Relaxed point defects in Ge3Sn7O20 (Cmmm)

Each is one defect in a periodic cell, named by the atoms that it adds and removes. Nearby atoms may have rearranged, and its site needn't be the most stable one. Unless it was free, the lattice is the bulk crystal's, which may come from another functional.

One interstitial Ge atom (Ge13O80Sn28, charge +4), loosely relaxed in r2SCAN:
121
Lattice="6.5925 -6.5802 0 -6.5925 -6.5802 0 0 0 -15.5043" pbc="T T T"
O -1.375 -9.905 -15.497
O -1.916 -6.557 -15.496
O 4.671 -6.547 -15.496
O -1.381 -3.314 -15.495
O -3.25 -8.645 -14.088
O 0.081 -5.293 -14.112
O -3.378 -4.579 -14.112
O -0.046 -1.226 -14.088
O 0.072 -11.887 -14.022
Sn 0.001 -9.827 -14.006
O 3.313 -8.673 -14.003
O -0.019 -7.778 -14.003
Sn -3.335 -6.619 -14.021
Sn 3.294 -6.624 -14.006
O 3.224 -4.565 -14.022
Sn 0.039 -3.252 -14.021
Sn -3.32 -9.82 -12.475
Sn -0.133 -6.406 -12.498
Sn -3.161 -3.466 -12.499
Sn 0.024 -0.051 -12.474
O -1.244 -9.942 -12.347
O -4.545 -6.663 -12.332
O -2.118 -6.49 -12.336
O 4.539 -6.51 -12.347
O -1.177 -3.38 -12.336
O 1.249 -3.208 -12.332
O 1.268 -9.637 -12.166
O 2.027 -6.815 -12.168
O 0.038 -11.883 -10.896
Ge -0.217 -10.122 -10.867
O 3.418 -8.606 -10.897
O -3.187 -8.503 -10.897
Ge 1.649 -8.225 -10.896
O -0.121 -7.845 -10.896
Ge -3.342 -6.624 -10.874
Ge 3.515 -6.329 -10.865
O 0.096 -5.171 -10.899
O -3.392 -4.7 -10.898
O 3.258 -4.568 -10.895
Ge 0.047 -3.247 -10.874
O -0.109 -1.367 -10.897
O 1.266 -9.632 -9.612
O 2.033 -6.818 -9.613
O -1.251 -9.944 -9.392
O -4.539 -6.674 -9.416
O -2.118 -6.487 -9.41
O 4.549 -6.506 -9.391
O -1.177 -3.384 -9.409
O 1.244 -3.197 -9.415
Sn -3.327 -9.816 -9.33
Sn -0.132 -6.404 -9.312
Sn -3.163 -3.466 -9.311
Sn 0.032 -0.054 -9.33
O 0.108 -11.846 -7.811
O 3.305 -8.644 -7.826
O -0.007 -7.806 -7.827
O 3.19 -4.605 -7.811
Sn -0.003 -9.825 -7.712
O -3.226 -8.623 -7.732
Sn -3.332 -6.619 -7.701
Sn 3.3 -6.626 -7.711
O 0.109 -5.268 -7.718
O -3.404 -4.603 -7.718
Sn 0.037 -3.252 -7.701
O -0.069 -1.248 -7.732
Sn 0.001 -13.113 -6.125
O -1.246 -9.903 -6.111
Sn 3.295 -9.864 -6.119
O 1.243 -9.811 -6.107
O -4.55 -6.623 -6.083
O -2.047 -6.556 -6.114
Sn 0.002 -6.587 -6.119
O 2.054 -6.641 -6.106
O 4.543 -6.548 -6.11
O -1.248 -3.315 -6.114
Sn 3.296 -3.338 -6.125
O 1.255 -3.248 -6.083
O 0.024 -11.768 -4.615
Ge -0.005 -9.861 -4.623
O -3.26 -8.509 -4.637
O 3.325 -8.496 -4.621
O -0.028 -7.955 -4.621
Ge -3.291 -6.593 -4.63
Ge 3.302 -6.59 -4.622
O 0.031 -5.2 -4.629
O -3.326 -4.671 -4.629
O 3.273 -4.683 -4.615
Ge -0.005 -3.277 -4.63
O -0.035 -1.362 -4.637
O -1.251 -9.885 -3.192
O 1.242 -9.842 -3.186
O -4.534 -6.611 -3.188
O -2.045 -6.56 -3.194
O 2.055 -6.609 -3.186
O 4.548 -6.566 -3.191
O -1.251 -3.311 -3.194
O 1.238 -3.26 -3.188
Sn -3.304 -9.861 -3.088
Sn 0.006 -6.569 -3.087
Sn -3.301 -3.303 -3.086
Sn 0.008 -0.01 -3.087
Sn -0.012 -9.867 -1.568
Sn -3.282 -6.588 -1.568
Sn 3.309 -6.584 -1.568
Sn -0.015 -3.283 -1.568
O 0.015 -11.91 -1.455
O 3.322 -8.63 -1.45
O -0.026 -7.821 -1.451
O 3.281 -4.541 -1.455
O -3.255 -8.637 -1.447
O 0.028 -5.336 -1.449
O -3.325 -4.535 -1.449
O -0.042 -1.234 -1.446
Ge -0.002 -13.133 -0.038
Ge 3.293 -9.867 -0.043
O 1.369 -9.814 0.001
O -4.682 -6.62 -0.028
Ge 0.003 -6.585 -0.043
O 1.927 -6.638 0.001
O 1.385 -3.251 -0.028
Ge 3.298 -3.318 -0.038

One interstitial Ge atom (Ge13O80Sn28, charge +2), loosely relaxed in r2SCAN:
121
Lattice="6.5925 -6.5802 0 -6.5925 -6.5802 0 0 0 -15.5043" pbc="T T T"
O 0.043 -11.895 -14.127
O -3.301 -8.601 -14.111
O -0.083 -7.84 -14.123
O -0.076 -5.338 -14.088
O -3.334 -4.56 -14.112
O 0.038 -1.237 -14.088
Sn -0.022 -9.867 -13.996
O 3.285 -8.655 -14.03
Sn -3.319 -6.581 -14.037
Sn 3.275 -6.58 -14.048
O 3.266 -4.505 -14.031
Sn -0.022 -3.287 -13.982
O 4.671 -6.618 -12.555
O 1.888 -6.54 -12.55
Sn -3.305 -9.735 -12.474
Sn -0.132 -6.643 -12.519
Sn -6.494 -6.507 -12.522
Sn -3.331 -3.426 -12.475
O -1.256 -9.852 -12.327
O 1.213 -9.892 -12.327
O -4.526 -6.645 -12.339
O -2.104 -6.514 -12.341
O -1.244 -3.443 -12.296
O 1.201 -3.137 -12.296
O -0.047 -11.814 -10.887
Ge -0.022 -9.868 -10.867
O 3.358 -8.744 -10.896
O -3.243 -8.427 -10.891
O 0.007 -7.924 -10.889
Ge 4.258 -7.194 -10.86
Ge -3.314 -6.58 -10.871
Ge 2.322 -5.983 -10.859
O 0.37 -5.3 -10.883
O -3.387 -4.734 -10.89
O 3.193 -4.418 -10.895
Ge -0.02 -3.299 -10.864
O -0.415 -1.277 -10.884
O -1.254 -9.861 -9.41
O 1.212 -9.879 -9.411
O -4.515 -6.645 -9.404
O -2.112 -6.517 -9.403
O -1.25 -3.412 -9.438
O 1.209 -3.166 -9.439
Sn -3.3 -9.733 -9.319
Sn -0.146 -6.647 -9.271
Sn -6.479 -6.509 -9.27
Sn -3.336 -3.426 -9.318
O 4.691 -6.634 -9.161
O 1.867 -6.529 -9.166
O 3.281 -8.622 -7.789
O 3.272 -4.538 -7.789
O 0.08 -11.867 -7.686
Sn -0.019 -9.867 -7.713
O -3.289 -8.575 -7.699
O -0.115 -7.869 -7.688
Sn -3.315 -6.581 -7.673
Sn 3.277 -6.58 -7.67
O -0.113 -5.305 -7.728
O -3.341 -4.586 -7.698
Sn -0.019 -3.288 -7.729
O 0.084 -1.273 -7.727
O -1.265 -9.904 -6.08
O 1.229 -9.834 -6.08
Sn 3.278 -9.84 -6.114
O -4.557 -6.584 -6.06
O -2.07 -6.574 -6.06
Sn -0.024 -6.561 -6.102
O 2.029 -6.578 -6.068
O 4.529 -6.58 -6.069
O -1.263 -3.254 -6.092
O 1.227 -3.324 -6.091
Sn 3.279 -3.32 -6.115
Sn -0.011 -0.017 -6.102
O -0.009 -11.787 -4.611
Ge -0.018 -9.869 -4.627
O -3.318 -8.505 -4.619
O 3.279 -8.484 -4.602
O -0.026 -7.952 -4.611
Ge -3.314 -6.579 -4.622
Ge 3.279 -6.579 -4.612
O -0.028 -5.198 -4.601
O -3.311 -4.654 -4.618
O 3.277 -4.674 -4.602
Ge -0.018 -3.289 -4.626
O -0.007 -1.38 -4.601
O -1.264 -9.872 -3.185
O 1.224 -9.866 -3.182
O -4.557 -6.577 -3.188
O -2.073 -6.582 -3.187
O 2.028 -6.58 -3.186
O 4.527 -6.58 -3.185
O -1.264 -3.283 -3.183
O 1.225 -3.295 -3.18
Sn 3.277 -9.875 -3.081
Sn -0.023 -6.584 -3.082
Sn 6.577 -6.574 -3.082
Sn 3.276 -3.282 -3.081
Sn -0.024 -9.87 -1.558
Sn -3.317 -6.579 -1.573
Sn 3.275 -6.579 -1.577
Sn -0.023 -3.29 -1.555
O -0.012 -11.919 -1.459
O 3.282 -8.621 -1.457
O -0.029 -7.82 -1.459
O -0.026 -5.334 -1.463
O 3.272 -4.538 -1.457
O -0.013 -1.245 -1.464
O -3.319 -8.634 -1.449
O -3.312 -4.524 -1.449
O -1.399 -9.897 -0.012
O 1.357 -9.839 -0.014
Ge 3.274 -9.848 -0.033
O -4.686 -6.584 -0.038
O -1.947 -6.574 -0.036
Ge -0.03 -6.568 -0.047
O 1.895 -6.582 -0.034
O 4.657 -6.578 -0.034
O -1.396 -3.267 -0.001
O 1.353 -3.309 -0.002
Ge 3.275 -3.31 -0.033
Ge -0.011 -0.011 -0.049

One interstitial Ge atom (Ge13O80Sn28, charge +3, atomic moments summing to 0.9 μB), loosely relaxed in r2SCAN:
121
Lattice="6.5925 -6.5802 0 -6.5925 -6.5802 0 0 0 -15.5043" pbc="T T T"
O -1.374 -9.906 -15.501
O -1.916 -6.557 -15.502
O 4.671 -6.545 -15.5
O -3.253 -8.644 -14.094
O 0.078 -5.292 -14.12
O -3.374 -4.58 -14.12
O -0.043 -1.228 -14.094
O 0.075 -11.888 -14.031
Sn 0.006 -9.828 -14.006
O 3.317 -8.673 -14.014
O -0.021 -7.778 -14.015
Sn -3.334 -6.618 -14.021
Sn 3.29 -6.624 -14.005
O 3.221 -4.563 -14.031
Sn 0.039 -3.253 -14.021
Sn -3.321 -9.82 -12.476
Sn -0.13 -6.405 -12.5
Sn -3.165 -3.466 -12.5
Sn 0.024 -0.051 -12.476
O -1.25 -9.945 -12.359
O 4.546 -6.507 -12.358
O -4.546 -6.665 -12.337
O -2.117 -6.491 -12.342
O -1.179 -3.38 -12.343
O 1.25 -3.206 -12.336
O 1.273 -9.637 -12.174
O 2.022 -6.815 -12.177
O 0.036 -11.881 -10.896
Ge -0.226 -10.117 -10.867
O 3.421 -8.603 -10.898
O -3.187 -8.501 -10.898
Ge 1.649 -8.225 -10.893
O -0.124 -7.848 -10.897
Ge -3.342 -6.623 -10.874
Ge 3.523 -6.334 -10.866
O 0.095 -5.164 -10.899
O -3.391 -4.707 -10.898
O 3.26 -4.57 -10.896
Ge 0.046 -3.248 -10.874
O -0.109 -1.37 -10.898
O 1.27 -9.633 -9.604
O 2.028 -6.818 -9.606
O -1.257 -9.947 -9.383
O -4.541 -6.677 -9.412
O -2.118 -6.488 -9.404
O 4.555 -6.503 -9.382
O -1.178 -3.384 -9.404
O 1.245 -3.194 -9.412
Sn -3.327 -9.816 -9.33
Sn -0.13 -6.402 -9.31
Sn -3.166 -3.468 -9.31
Sn 0.031 -0.055 -9.33
O 0.112 -11.848 -7.803
O 3.309 -8.645 -7.817
O -0.011 -7.805 -7.817
O 3.185 -4.603 -7.803
Sn 0.003 -9.824 -7.711
O -3.228 -8.622 -7.726
Sn -3.333 -6.619 -7.7
Sn 3.294 -6.626 -7.711
O 0.105 -5.265 -7.709
O -3.401 -4.605 -7.709
Sn 0.038 -3.252 -7.7
O -0.067 -1.249 -7.726
Sn -0.001 -13.112 -6.125
O -1.245 -9.905 -6.105
Sn 3.296 -9.863 -6.117
O 1.244 -9.811 -6.096
O -4.552 -6.623 -6.077
O -2.048 -6.557 -6.105
Sn 0.001 -6.588 -6.117
O 2.053 -6.64 -6.096
O 4.542 -6.545 -6.104
O -1.247 -3.314 -6.106
Sn 3.297 -3.339 -6.125
O 1.256 -3.247 -6.076
O 0.025 -11.769 -4.611
Ge -0.004 -9.861 -4.622
O -3.26 -8.509 -4.634
O 3.326 -8.496 -4.617
O -0.029 -7.955 -4.617
Ge -3.291 -6.594 -4.63
Ge 3.301 -6.59 -4.622
O 0.03 -5.2 -4.625
O -3.326 -4.671 -4.625
O 3.272 -4.682 -4.611
Ge -0.004 -3.277 -4.63
O -0.036 -1.362 -4.634
O -1.251 -9.887 -3.19
O 1.242 -9.843 -3.184
O -4.534 -6.612 -3.187
O -2.045 -6.56 -3.193
O 2.055 -6.608 -3.184
O 4.548 -6.564 -3.19
O -1.25 -3.311 -3.193
O 1.238 -3.259 -3.186
Sn -3.304 -9.861 -3.089
Sn 0.006 -6.569 -3.088
Sn -3.302 -3.302 -3.088
Sn 0.008 -0.011 -3.089
Sn -0.012 -9.867 -1.567
Sn -3.282 -6.588 -1.568
Sn 3.309 -6.584 -1.567
Sn -0.014 -3.283 -1.568
O 0.015 -11.911 -1.459
O -3.254 -8.637 -1.45
O 3.324 -8.63 -1.456
O -0.028 -7.821 -1.456
O 0.027 -5.336 -1.453
O -3.323 -4.535 -1.453
O 3.281 -4.54 -1.459
O -0.042 -1.234 -1.45
Ge -0.002 -13.133 -0.038
Ge 3.294 -9.866 -0.044
O 1.372 -9.814 -0.007
O -4.681 -6.62 -0.035
Ge 0.002 -6.586 -0.044
O 1.925 -6.637 -0.008
O -1.38 -3.313 0.002
O 1.386 -3.251 -0.035
Ge 3.298 -3.318 -0.038

One interstitial Sn atom (Ge12O80Sn29, charge +2), loosely relaxed in r2SCAN:
121
Lattice="6.5925 -6.5802 0 -6.5925 -6.5802 0 0 0 -15.5043" pbc="T T T"
O -1.377 -3.242 -15.499
O -0.028 -7.881 -14.171
O -0.034 -11.937 -14.092
O -3.383 -8.572 -14.138
O 3.229 -8.633 -14.054
O -0.157 -5.373 -14.086
O -3.264 -4.531 -14.104
O 0.107 -1.286 -14.058
Sn 0.037 -9.908 -14.017
Sn 3.249 -6.561 -14.028
Sn -3.345 -6.542 -14.042
O 3.34 -4.484 -14.006
Sn 0.02 -3.346 -13.991
O 1.821 -6.459 -12.58
Sn -3.188 -9.639 -12.497
O 4.624 -6.76 -12.468
Sn -0.176 -6.745 -12.545
Sn -6.54 -6.563 -12.483
Sn -3.295 -3.363 -12.484
O -1.165 -9.711 -12.361
O -2.143 -6.651 -12.358
O -4.547 -6.461 -12.353
O 1.262 -9.951 -12.328
O -1.219 -3.27 -12.337
O 1.288 -3.505 -12.224
O -0.12 -11.804 -10.89
Ge 0.042 -9.887 -10.87
O 3.342 -8.682 -10.892
O -3.437 -8.363 -10.9
O 0.083 -7.957 -10.889
Ge 3.788 -6.948 -10.851
Ge -3.357 -6.514 -10.873
O -0.081 -5.322 -10.879
O -3.192 -4.674 -10.889
O 3.605 -4.272 -10.9
Ge -0.093 -3.176 -10.871
O 0.026 -1.336 -10.893
Sn 1.931 -5.333 -10.836
O 1.3 -3.522 -9.528
O 1.259 -9.949 -9.409
O -1.163 -9.718 -9.384
O -2.159 -6.675 -9.386
O -4.54 -6.459 -9.392
O -1.219 -3.252 -9.405
Sn -3.177 -9.62 -9.309
Sn -6.525 -6.567 -9.315
Sn -3.298 -3.364 -9.307
Sn -0.198 -6.763 -9.243
O 4.648 -6.784 -9.243
O 1.79 -6.466 -9.103
O 3.214 -8.599 -7.761
O 3.371 -4.515 -7.828
O 0.169 -1.33 -7.763
O -0.03 -11.919 -7.72
Sn 0.035 -9.917 -7.695
O -3.403 -8.548 -7.674
Sn 3.254 -6.559 -7.681
Sn -3.347 -6.543 -7.672
O -0.228 -5.343 -7.733
O -3.25 -4.554 -7.705
Sn 0.011 -3.351 -7.723
O -0.064 -7.919 -7.632
O -1.252 -9.897 -6.084
O 1.249 -9.913 -6.063
Sn 3.299 -9.837 -6.109
O -2.087 -6.615 -6.061
Sn -0.036 -6.573 -6.096
O 4.523 -6.621 -6.085
O -4.572 -6.534 -6.055
O 2.024 -6.532 -6.058
O 1.242 -3.392 -6.092
Sn 3.296 -3.334 -6.121
O -1.243 -3.233 -6.093
Sn -0.018 -0.051 -6.122
O -0.044 -11.813 -4.619
Ge -0.017 -9.896 -4.625
O -3.349 -8.517 -4.625
O 3.254 -8.489 -4.598
O 0.005 -7.971 -4.61
Ge -3.316 -6.587 -4.621
Ge 3.277 -6.584 -4.612
O -0.06 -5.21 -4.593
O -3.273 -4.66 -4.615
O 3.312 -4.681 -4.601
Ge -0.015 -3.304 -4.623
O 0.025 -1.397 -4.607
O -1.264 -9.866 -3.188
O 1.224 -9.91 -3.18
O -4.557 -6.565 -3.186
O -2.072 -6.622 -3.19
O 2.034 -6.564 -3.179
O 4.528 -6.613 -3.184
O -1.261 -3.265 -3.185
O 1.226 -3.326 -3.179
Sn 3.278 -9.886 -3.078
Sn -0.017 -6.604 -3.08
Sn 6.577 -6.586 -3.081
Sn 3.276 -3.29 -3.081
Sn -0.029 -9.886 -1.56
Sn -3.314 -6.588 -1.572
Sn 3.285 -6.587 -1.564
Sn -0.026 -3.301 -1.555
O -0.056 -11.936 -1.452
O 3.269 -8.628 -1.459
O -0.003 -7.836 -1.462
O -0.061 -5.345 -1.469
O -3.264 -4.533 -1.451
O 3.316 -4.546 -1.458
O 0.009 -1.257 -1.455
O -3.342 -8.644 -1.45
Ge -0.035 -6.579 -0.056
O -1.389 -9.875 -0.005
O 1.377 -9.913 -0.038
Ge 3.299 -9.85 -0.037
O -1.959 -6.619 -0.036
O 4.654 -6.624 -0.003
O -4.7 -6.535 -0.046
O 1.893 -6.534 -0.042
O 1.369 -3.375 -0.01
Ge 3.292 -3.32 -0.036
Ge -0.018 -0.032 -0.031

One interstitial Sn atom (Ge12O80Sn29, charge +3, atomic moments summing to 0.9 μB), loosely relaxed in r2SCAN:
121
Lattice="6.5925 -6.5802 0 -6.5925 -6.5802 0 0 0 -15.5043" pbc="T T T"
O -1.387 -9.868 -15.498
O -1.924 -6.608 -15.498
O 4.658 -6.622 -15.494
O -1.377 -3.273 -15.496
O -0.044 -11.934 -14.098
O -3.378 -8.594 -14.134
O 0.066 -7.882 -14.134
O -3.266 -4.542 -14.099
Sn 0.046 -9.915 -14.028
O 3.22 -8.629 -14.036
Sn -3.357 -6.561 -14.028
Sn 3.271 -6.567 -14.002
O -0.021 -5.393 -14.001
O 3.3 -4.504 -13.999
Sn 0.008 -3.332 -14.002
O 0.06 -1.269 -14.036
Sn 0.017 -13.101 -12.479
Sn -3.142 -9.679 -12.505
Sn -0.167 -6.795 -12.505
Sn -3.327 -3.375 -12.479
O -1.16 -9.759 -12.354
O -2.15 -6.72 -12.354
O 4.551 -6.673 -12.362
O -1.271 -3.222 -12.363
O 1.252 -9.966 -12.335
O -4.562 -6.51 -12.335
O 2.032 -6.482 -12.229
O 1.244 -3.414 -12.223
O -0.11 -11.784 -10.891
Ge 0.05 -9.919 -10.868
O 3.295 -8.652 -10.888
O -3.4 -8.459 -10.891
O 0.09 -8.017 -10.891
Ge 3.568 -6.905 -10.855
Ge -3.359 -6.557 -10.868
O -0.264 -5.376 -10.891
Sn 1.644 -4.95 -10.885
O -3.199 -4.692 -10.892
O 3.549 -4.517 -10.891
Ge -0.28 -2.993 -10.859
O -0.014 -1.244 -10.888
O 2.046 -6.48 -9.536
O 1.237 -3.418 -9.537
O 1.246 -9.977 -9.401
O -1.159 -9.755 -9.38
O -2.15 -6.72 -9.38
O 4.563 -6.677 -9.359
O -4.555 -6.499 -9.401
O -1.28 -3.22 -9.364
Sn 0.026 -13.095 -9.311
Sn -3.141 -9.677 -9.291
Sn -0.168 -6.797 -9.29
Sn -3.336 -3.383 -9.312
O 3.189 -8.591 -7.785
O -0.01 -5.362 -7.821
O 3.294 -4.534 -7.822
O 0.095 -1.305 -7.783
O -0.062 -11.909 -7.708
Sn 0.047 -9.912 -7.681
O -3.403 -8.571 -7.679
O 0.097 -7.904 -7.679
Sn -3.355 -6.563 -7.68
Sn 3.273 -6.565 -7.704
O -3.242 -4.567 -7.708
Sn 0.009 -3.332 -7.706
O -1.251 -9.866 -6.096
O 1.257 -9.925 -6.058
Sn 3.301 -9.84 -6.113
O -2.056 -6.61 -6.096
Sn -0.008 -6.568 -6.107
O 4.53 -6.622 -6.099
O -4.564 -6.55 -6.058
O 2.044 -6.532 -6.083
O 1.241 -3.363 -6.085
O -1.244 -3.273 -6.099
Sn 3.293 -3.33 -6.108
Sn -0.013 -0.054 -6.112
O -0.043 -11.809 -4.621
Ge -0.01 -9.892 -4.621
O -3.329 -8.507 -4.623
O 3.27 -8.493 -4.604
O 0.022 -7.97 -4.623
Ge -3.297 -6.585 -4.621
Ge 3.294 -6.587 -4.615
O -0.034 -5.214 -4.602
O -3.265 -4.667 -4.622
O 3.32 -4.682 -4.602
Ge -0.008 -3.308 -4.616
O 0.015 -1.402 -4.604
O -1.258 -9.858 -3.189
O 1.232 -9.909 -3.179
O -4.54 -6.567 -3.18
O -2.05 -6.619 -3.188
O 2.048 -6.57 -3.178
O 4.542 -6.611 -3.185
O -1.257 -3.285 -3.186
O 1.237 -3.324 -3.178
Sn 0.001 -6.61 -3.083
Sn -3.309 -3.312 -3.082
Sn 3.284 -3.288 -3.081
Sn 0.002 -0.005 -3.08
Sn -0.026 -9.888 -1.564
Sn -3.284 -6.587 -1.565
Sn 3.303 -6.59 -1.564
Sn -0.021 -3.306 -1.565
O 3.283 -8.633 -1.455
O -0.036 -5.35 -1.455
O 3.318 -4.546 -1.454
O 0 -1.263 -1.454
O -0.054 -11.938 -1.447
O -3.324 -8.639 -1.447
O 0.014 -7.837 -1.448
O -3.256 -4.538 -1.449
O 1.384 -9.922 -0.042
Ge 3.298 -9.858 -0.038
O -4.694 -6.554 -0.042
Ge -0.006 -6.579 -0.042
O 1.916 -6.537 -0.011
O 1.365 -3.359 -0.01
Ge 3.287 -3.317 -0.041
Ge -0.016 -0.039 -0.036

O in place of one Ge atom (Ge11O81Sn28, charge -2), loosely relaxed in r2SCAN:
120
Lattice="6.5925 -6.5802 0 -6.5925 -6.5802 0 0 0 -15.5043" pbc="T T T"
Ge -0.005 -6.595 -15.503
O 0.026 -11.961 -14.104
O -3.401 -8.638 -14.112
O 3.379 -8.637 -14.105
O -0.005 -7.818 -14.08
O -0.01 -5.353 -14.067
O -3.219 -4.563 -14.098
O 3.164 -4.572 -14.12
O -0.001 -1.253 -14.052
Sn -3.304 -6.602 -13.972
Sn 3.273 -6.605 -13.966
Sn -0.01 -3.297 -13.97
Sn 0.027 -9.902 -13.92
O -1.396 -9.98 -12.608
O 1.326 -9.82 -12.477
Sn 3.275 -3.32 -12.465
Sn -0.014 -13.127 -12.412
Sn 3.258 -9.883 -12.436
Sn -0.016 -6.616 -12.434
O -2.047 -6.669 -12.323
O -4.523 -6.58 -12.341
O 2.022 -6.608 -12.3
O 4.497 -6.607 -12.344
O 1.225 -3.36 -12.334
O -1.262 -3.328 -12.343
O -0.038 -11.889 -10.897
O -3.392 -8.505 -10.904
O 3.33 -8.505 -10.874
Ge -3.314 -6.58 -10.87
Ge 3.306 -6.603 -10.858
O -0.024 -5.24 -10.892
O -3.225 -4.693 -10.89
O 3.305 -4.667 -10.864
Ge -0.035 -3.3 -10.885
O 0.013 -1.439 -10.894
O 0.077 -7.97 -10.744
O -0.749 -9.249 -10.628
Sn 0.006 -13.129 -9.401
O -4.516 -6.579 -9.384
O -2.04 -6.63 -9.405
O 2.047 -6.559 -9.388
O 4.526 -6.616 -9.4
O 1.206 -3.361 -9.398
Sn -3.292 -3.309 -9.358
O -1.242 -3.321 -9.4
Sn 3.221 -3.269 -9.383
O -1.295 -9.483 -9.276
Sn 0 -6.505 -9.295
O 1.374 -9.966 -9.188
Sn 3.322 -6.583 -7.752
O 3.37 -4.548 -7.772
O 0.03 -1.245 -7.763
O -0.101 -11.879 -7.742
Sn 0.115 -9.854 -7.736
O -3.388 -8.599 -7.737
O 3.397 -8.596 -7.71
O 0.065 -7.807 -7.704
Sn -3.276 -6.581 -7.748
O -0.018 -5.273 -7.69
O -3.123 -4.58 -7.701
Sn -0.019 -3.254 -7.745
Sn 0.004 -13.141 -6.152
Sn -3.262 -9.872 -6.152
O -1.205 -9.83 -6.096
O -2.041 -6.633 -6.074
Sn 0.015 -6.573 -6.109
O 2.075 -6.553 -6.086
O 4.548 -6.58 -6.073
O -4.53 -6.539 -6.091
Sn -3.258 -3.293 -6.133
O -1.211 -3.254 -6.06
O 1.263 -3.306 -6.093
O 1.286 -9.89 -6.034
O -0.005 -11.785 -4.613
Ge 0.015 -9.871 -4.626
O -3.306 -8.504 -4.622
O 3.3 -8.498 -4.607
O 0.037 -7.952 -4.598
Ge -3.286 -6.585 -4.64
Ge 3.311 -6.582 -4.636
O 0.001 -5.208 -4.596
O -3.25 -4.668 -4.608
O 3.323 -4.658 -4.624
Ge 0.031 -3.281 -4.639
O 0.036 -1.358 -4.624
O -1.232 -9.863 -3.184
O 1.249 -9.887 -3.169
O -4.527 -6.574 -3.191
O -2.045 -6.607 -3.185
O 2.067 -6.571 -3.185
O 4.548 -6.583 -3.185
O -1.226 -3.274 -3.194
O 1.255 -3.296 -3.189
Sn -3.283 -9.875 -3.09
Sn -6.583 -6.579 -3.085
Sn 0.01 -6.589 -3.068
Sn -3.287 -3.295 -3.08
Sn 0.002 -3.297 -1.554
O -0.001 -11.933 -1.462
Sn 0.001 -9.883 -1.523
O -3.307 -8.641 -1.47
O 3.316 -8.639 -1.465
O 0.002 -7.83 -1.456
Sn -3.289 -6.592 -1.549
Sn 3.309 -6.59 -1.543
O -0.005 -5.352 -1.453
O -3.267 -4.543 -1.469
O 3.285 -4.542 -1.475
O 0 -1.244 -1.463
O -1.381 -9.884 -0.029
O 1.392 -9.883 -0.03
O -4.664 -6.584 -0.033
O -1.925 -6.614 -0.017
O 1.918 -6.618 -0.026
O 4.666 -6.576 -0.012
Ge -3.287 -3.308 -0.004
O -1.358 -3.302 -0.033
O 1.35 -3.299 -0.035
Ge 3.294 -3.31 -0.012
Ge 0.002 -0.019 0.001

O in place of one Ge atom (Ge11O81Sn28, charge -4), loosely relaxed in r2SCAN:
120
Lattice="6.5925 -6.5802 0 -6.5925 -6.5802 0 0 0 -15.5043" pbc="T T T"
O 0 -11.923 -14.119
O -3.385 -8.603 -14.12
O 3.373 -8.606 -14.116
O 0.007 -7.778 -14.091
O -0.002 -5.322 -14.076
O -3.194 -4.533 -14.13
O 3.191 -4.536 -14.139
O -0.001 -1.216 -14.056
Sn -3.328 -6.564 -13.973
Sn 3.291 -6.567 -13.979
Sn -0.005 -3.266 -13.978
Sn 0.008 -9.837 -13.898
O -1.367 -9.975 -12.551
O 1.355 -9.965 -12.517
Sn -3.28 -9.87 -12.458
Sn -0.03 -13.051 -12.414
Sn 3.273 -9.864 -12.444
O -2.092 -6.559 -12.37
Sn -0.009 -6.566 -12.402
O 2.071 -6.567 -12.36
O -1.244 -3.28 -12.357
O 1.252 -3.282 -12.369
O -4.576 -6.516 -12.329
O 4.535 -6.53 -12.345
O -0.023 -7.868 -10.955
O -3.339 -8.473 -10.928
O 3.373 -8.482 -10.916
Ge -3.291 -6.559 -10.87
Ge 3.282 -6.584 -10.866
O -0.003 -5.161 -10.879
O -3.217 -4.66 -10.899
O 3.202 -4.663 -10.898
Ge 0.023 -3.301 -10.885
O 0.011 -1.372 -10.934
O 0.033 -11.819 -10.73
O -0.829 -10.798 -9.996
Sn -3.233 -9.859 -9.385
Sn -0.009 -6.726 -9.383
O -4.542 -6.577 -9.422
O 2.071 -6.569 -9.418
O 4.536 -6.641 -9.408
O -2.072 -6.515 -9.405
O 1.268 -3.274 -9.438
O -1.196 -3.239 -9.408
Sn -3.229 -3.293 -9.35
Sn -0.006 -0.095 -9.321
O 1.465 -9.785 -9.226
O -1.6 -9.051 -8.699
Sn 0 -9.929 -7.989
Sn -3.303 -6.637 -7.767
Sn 3.285 -6.607 -7.762
O -0.015 -5.339 -7.782
O 3.292 -4.584 -7.761
Sn 0.065 -3.331 -7.757
O 0.022 -11.957 -7.719
O -3.793 -8.585 -7.664
O 3.491 -8.594 -7.691
O 0.317 -7.839 -7.693
O -3.146 -4.617 -7.716
O -0.014 -1.32 -7.696
Sn -3.249 -9.859 -6.192
Sn 0.028 -6.601 -6.168
Sn -3.304 -3.325 -6.167
O -1.212 -9.883 -6.098
O 1.254 -9.942 -6.102
O -2.037 -6.686 -6.103
Sn -6.576 -6.585 -6.126
O 4.559 -6.566 -6.075
O -4.526 -6.508 -6.052
O 2.088 -6.545 -6.06
O -1.219 -3.317 -6.075
O 1.254 -3.403 -6.047
Ge 0.02 -9.885 -4.697
Ge -3.279 -6.594 -4.654
Ge 3.326 -6.573 -4.654
Ge 0.006 -3.326 -4.656
O -0.008 -11.808 -4.589
O -3.32 -8.506 -4.622
O 3.307 -8.507 -4.626
O 0.043 -7.965 -4.62
O -0.028 -5.252 -4.609
O -3.23 -4.68 -4.606
O 3.334 -4.654 -4.624
O 0.033 -1.388 -4.607
O -1.224 -9.856 -3.193
O 1.251 -9.89 -3.191
O -4.523 -6.575 -3.182
O -2.043 -6.621 -3.19
O 2.07 -6.573 -3.193
O 4.551 -6.596 -3.183
O -1.232 -3.289 -3.19
O 1.25 -3.325 -3.193
Sn -3.276 -9.875 -3.106
Sn -6.576 -6.591 -3.079
Sn 0.013 -6.614 -3.091
Sn -3.293 -3.289 -3.101
Sn -3.28 -6.579 -1.553
Sn 3.299 -6.577 -1.556
Sn 0.009 -3.3 -1.563
O -0.005 -11.928 -1.464
Sn 0.006 -9.877 -1.544
O -3.315 -8.63 -1.483
O 3.309 -8.627 -1.48
O 0.01 -7.823 -1.46
O -0.008 -5.353 -1.47
O -3.269 -4.529 -1.478
O 3.294 -4.528 -1.479
O 0.007 -1.243 -1.458
Ge -3.288 -9.86 -0.019
O -1.375 -9.854 -0.041
O 1.382 -9.865 -0.039
Ge 3.296 -9.862 -0.014
O -4.668 -6.56 -0.039
O -1.928 -6.598 -0.024
Ge -0.004 -6.574 0.001
O 1.924 -6.588 -0.039
O 4.666 -6.569 -0.031
Ge 6.59 -6.581 0
O -1.355 -3.271 -0.047
O 1.358 -3.279 -0.043
